Relaxed surfaces of N9Ti8Ag2 (P-3m1)

Miller indices refer to the conventional cell with roughly a = 3.0 Å, c = 25.8 Å. A slab's termination, or an adsorbate's site, needn't be the most stable one. Unless it was free, the lattice is the bulk crystal's, which may come from another functional.

A (0001) slab with Ag2 beyond the crystal's formula (4 Ag, 9 N and 8 Ti atoms), relaxed in r2SCAN:
21
Lattice="3.0025 0 0 -1.5013 2.6003 0 0 0 42.6992" pbc="T T F"
Ag 1.501 0.867 7.356
Ag 0 1.734 9.592
N 0 1.734 11.804
Ti 1.501 0.867 12.68
N 0 0 14.068
Ti 0 1.734 15.277
N 1.501 0.867 16.476
Ti 0 0 17.681
N 0 1.734 18.916
Ti 1.501 0.867 20.144
N 0 0 21.35
Ti 0 1.734 22.555
N 1.501 0.867 23.783
Ti 0 0 25.018
N 0 1.734 26.223
Ti 1.501 0.867 27.422
N 0 0 28.631
Ti 0 1.734 30.019
N 1.501 0.867 30.895
Ag 1.501 0.867 33.107
Ag 0 1.734 35.343

A (0001) slab (2 Ag, 9 N and 8 Ti atoms), relaxed in r2SCAN:
19
Lattice="3.0025 0 0 -1.5013 2.6003 0 0 0 38.2501" pbc="T T F"
Ag 0 1.734 7.231
N 0 1.734 9.577
Ti 1.501 0.867 10.425
N 0 0 11.855
Ti 0 1.734 13.039
N 1.501 0.867 14.246
Ti 0 0 15.462
N 0 1.734 16.692
Ti 1.501 0.867 17.914
N 0 0 19.125
Ti 0 1.734 20.336
N 1.501 0.867 21.558
Ti 0 0 22.788
N 0 1.734 24.004
Ti 1.501 0.867 25.211
N 0 0 26.395
Ti 0 1.734 27.825
N 1.501 0.867 28.673
Ag 1.501 0.867 31.019
